Relaxed structures: In(101) on SiO2(0001) (quartz structure)

The metal film is strained to fit the substrate, and the learned potential PET-MAD placed it. DFT then relaxed the substrate's upper half and the film's two nearest planes, with the rest of the film rigid.

The strained film alone (28 In atoms), relaxed in r2SCAN+rVV10:
28
Lattice="0 -8.4399 0 7.3092 -4.2199 0 0 0 36.6424" pbc="T T F"
In 1.558 -8.557 22.458
In 6.782 -6.758 22.586
In 3.65 -6.15 22.619
In 0.512 -5.542 22.582
In 5.736 -3.737 22.568
In 2.608 -3.144 22.642
In 4.687 -9.162 22.66
In 6.083 -10.388 25.418
In 2.934 -9.759 25.395
In 5.05 -7.353 25.421
In 1.902 -6.781 25.372
In 7.144 -4.952 25.36
In 4.002 -4.351 25.422
In 0.865 -3.759 25.417
In 6.018 -10.382 28.406
In 2.885 -9.779 28.406
In 4.973 -7.368 28.406
In 1.841 -6.765 28.406
In 7.062 -4.957 28.406
In 3.929 -4.354 28.406
In 0.797 -3.751 28.406
In 4.446 -10.926 31.105
In 6.535 -8.515 31.105
In 3.402 -7.912 31.105
In 0.27 -7.309 31.105
In 5.49 -5.501 31.105
In 2.358 -4.898 31.105
In 1.314 -1.884 31.105

The substrate's slab alone (54 O and 27 Si atoms), relaxed in r2SCAN+rVV10:
81
Lattice="0 -8.4399 0 7.3092 -4.2199 0 0 0 36.6424" pbc="T T F"
O 2.231 -8.72 5.5
O 7.104 -8.72 5.5
O 4.667 -4.5 5.5
O 4.283 -10.373 5.584
O 1.847 -6.153 5.584
O 6.72 -6.153 5.584
O 7.093 -11.983 5.731
O 4.657 -7.763 5.731
O 2.22 -3.543 5.731
Si 3.693 -8.987 6.125
Si 1.257 -4.767 6.125
Si 6.13 -4.767 6.125
Si 1.318 -7.563 6.151
Si 6.191 -7.563 6.151
Si 3.755 -3.343 6.151
O 3.549 -9.103 7.739
O 1.113 -4.883 7.739
O 5.986 -4.883 7.739
O 1.45 -7.615 7.778
O 6.323 -7.615 7.778
O 3.887 -3.395 7.778
Si 2.37 -8.571 8.711
Si 7.243 -8.571 8.711
Si 4.807 -4.351 8.711
O 6.28 -9.734 9.27
O 3.844 -5.514 9.27
O 1.407 -1.294 9.27
O 3.076 -7.883 9.984
O 0.639 -3.663 9.984
O 5.512 -3.663 9.984
Si 6.171 -10.738 10.525
Si 3.735 -6.518 10.525
Si 1.298 -2.298 10.525
O 0.341 -6.737 11.128
O 5.214 -6.737 11.128
O 2.777 -2.517 11.128
O 5.222 -10.173 11.707
O 2.785 -5.953 11.707
O 0.349 -1.733 11.707
Si 3.742 -10.399 12.306
Si 1.306 -6.179 12.306
Si 6.178 -6.179 12.306
O 3.25 -8.99 12.927
O 0.814 -4.77 12.927
O 5.687 -4.77 12.927
O 1.312 -7.303 13.474
O 6.185 -7.303 13.474
O 3.748 -3.083 13.474
Si 2.252 -8.458 14.089
Si 7.125 -8.458 14.089
Si 4.689 -4.238 14.089
O 6.277 -9.72 14.621
O 3.841 -5.5 14.621
O 1.404 -1.28 14.621
O 3.042 -7.852 15.357
O 0.606 -3.632 15.357
O 5.478 -3.632 15.357
Si 6.019 -10.657 15.904
Si 3.583 -6.437 15.904
Si 1.146 -2.217 15.904
O 7.306 -10.978 16.837
O 4.869 -6.758 16.837
O 2.433 -2.538 16.837
O 4.975 -9.888 16.872
O 2.539 -5.668 16.872
O 0.103 -1.448 16.872
Si 4.996 -9.71 18.486
Si 0.106 -6.838 18.463
Si 4.979 -6.838 18.463
Si 2.56 -5.49 18.486
Si 2.543 -2.618 18.463
Si 0.123 -1.271 18.486
O 0.7 -8.266 18.889
O 5.573 -8.266 18.889
O 3.136 -4.046 18.889
O 3.499 -9.893 19.024
O 1.063 -5.673 19.024
O 5.936 -5.673 19.024
O 5.956 -10.845 19.112
O 3.52 -6.625 19.112
O 1.083 -2.405 19.112

The strained film alone (28 In atoms), relaxed in r2SCAN+rVV10:
28
Lattice="0 -8.4399 0 7.3092 -4.2199 0 0 0 36.6424" pbc="T T F"
In 6.369 -12.067 21.072
In 5.325 -9.053 21.072
In 2.192 -8.45 21.072
In 4.281 -6.039 21.072
In 1.148 -5.436 21.072
In 3.236 -3.024 21.072
In 0.104 -2.421 21.072
In 6.823 -10.229 23.914
In 3.69 -9.626 23.914
In 5.779 -7.214 23.914
In 2.646 -6.612 23.914
In 4.735 -4.2 23.914
In 1.602 -3.597 23.914
In 0.558 -0.583 23.914
In 5.254 -10.77 26.714
In 4.209 -7.756 26.714
In 1.077 -7.153 26.714
In 6.298 -5.344 26.714
In 3.165 -4.741 26.714
In 0.033 -4.138 26.714
In 2.121 -1.727 26.714
In 6.815 -11.917 29.413
In 5.771 -8.903 29.413
In 2.638 -8.3 29.413
In 4.727 -5.888 29.413
In 1.594 -5.286 29.413
In 3.682 -2.874 29.413
In 0.55 -2.271 29.413
